Relaxed surfaces of BeTe (P42/mnm)

Miller indices refer to the conventional cell with roughly a = 6.9 Å, c = 4.0 Å. A slab's termination, or an adsorbate's site, needn't be the most stable one. Unless it was free, the lattice is the bulk crystal's, which may come from another functional.

A (100) slab (8 Be and 8 Te atoms), relaxed in r2SCAN:
16
Lattice="4.0137 0 0 0 6.8819 0 0 0 25.6923" pbc="T T F"
Te 0 2.009 7.116
Be 0 4.246 7.743
Te 2.007 5.495 8.074
Be 2.007 1.206 8.211
Be 2.007 5.746 10.587
Te 2.007 1.32 10.698
Te 0 4.759 11.544
Be 0 2.272 11.668
Be 0 4.61 14.024
Te 0 2.123 14.148
Te 2.007 5.562 14.994
Be 2.007 1.136 15.106
Be 2.007 5.676 17.481
Te 2.007 1.387 17.618
Be 0 2.636 17.949
Te 0 4.873 18.576

A (001) slab (12 Be and 12 Te atoms), relaxed in r2SCAN:
24
Lattice="6.8819 0 0 0 6.8819 0 0 0 24.2942" pbc="T T F"
Te 2.089 2.089 6.997
Te 4.793 4.793 6.997
Be 4.326 2.556 7.58
Be 2.556 4.326 7.58
Be 1.21 1.21 9.076
Te 5.593 1.289 9.142
Te 1.289 5.593 9.142
Be 5.672 5.672 9.076
Te 2.136 2.136 11.131
Te 4.746 4.746 11.131
Be 4.613 2.269 11.16
Be 2.269 4.613 11.16
Be 1.172 1.172 13.134
Be 5.71 5.71 13.134
Te 5.577 1.305 13.163
Te 1.305 5.577 13.163
Te 2.152 2.152 15.152
Be 4.651 2.231 15.219
Be 2.231 4.651 15.219
Te 4.73 4.73 15.152
Be 0.885 0.885 16.714
Be 5.997 5.997 16.714
Te 5.53 1.352 17.297
Te 1.352 5.53 17.297

A (301) slab (24 Be and 24 Te atoms), relaxed in r2SCAN:
48
Lattice="6.8819 0 0 0 13.8689 0 0 0 24.4985" pbc="T T F"
Te 2.065 5.835 7.051
Te 1.376 12.77 7.051
Te 4.761 1.231 7.218
Te 5.562 8.165 7.218
Be 4.309 6.229 7.688
Be 6.014 13.163 7.688
Be 2.5 0.832 7.818
Be 0.941 7.766 7.818
Be 5.718 2.344 9.144
Te 1.338 2.452 9.134
Be 4.605 9.279 9.144
Te 2.103 9.386 9.134
Be 2.313 4.701 9.232
Be 1.128 11.636 9.232
Te 4.798 4.616 9.401
Te 5.525 11.551 9.401
Te 1.345 5.931 11.117
Te 2.096 12.865 11.117
Be 5.748 5.887 11.243
Be 4.575 12.821 11.243
Be 1.123 1.228 11.299
Be 2.318 8.162 11.299
Te 5.531 1.183 11.352
Te 4.792 8.118 11.352
Te 2.09 2.476 13.146
Te 1.351 9.411 13.146
Be 4.564 2.431 13.199
Be 5.759 9.366 13.199
Be 1.134 4.707 13.256
Be 2.307 11.641 13.256
Te 5.537 4.663 13.381
Te 4.786 11.597 13.381
Te 2.084 5.978 15.098
Te 1.357 12.912 15.098
Be 4.569 5.892 15.267
Be 5.754 12.827 15.267
Te 4.779 1.207 15.364
Be 2.277 1.315 15.355
Te 5.544 8.142 15.364
Be 1.164 8.249 15.355
Be 5.941 2.827 16.68
Be 4.382 9.762 16.68
Be 2.573 4.365 16.811
Be 0.868 11.299 16.811
Te 1.32 2.428 17.28
Te 2.121 9.363 17.28
Te 4.817 4.759 17.447
Te 5.506 11.693 17.447

A (110) slab (12 Be and 12 Te atoms), relaxed in r2SCAN:
24
Lattice="4.0137 0 0 0 9.7325 0 0 0 28.8587" pbc="T T F"
Te 2.007 2.89 7.193
Be 0 1.744 7.87
Te 0 9.403 8.917
Be 2.007 4.256 9.069
Te 0 4.94 10.138
Be 2.007 9.594 10.253
Te 2.007 1.82 11.885
Be 0 3.177 11.999
Be 0 6.5 12.138
Te 2.007 7.845 12.073
Be 2.007 0.051 13.61
Te 0 4.77 13.883
Te 0 0.096 14.976
Be 2.007 4.815 15.249
Be 0 8.099 16.721
Te 2.007 6.754 16.786
Be 0 1.69 16.86
Te 2.007 3.046 16.973
Be 2.007 5.005 18.606
Te 0 9.658 18.721
Be 2.007 0.61 19.79
Te 0 5.196 19.942
Be 0 3.122 20.989
Te 2.007 1.976 21.666
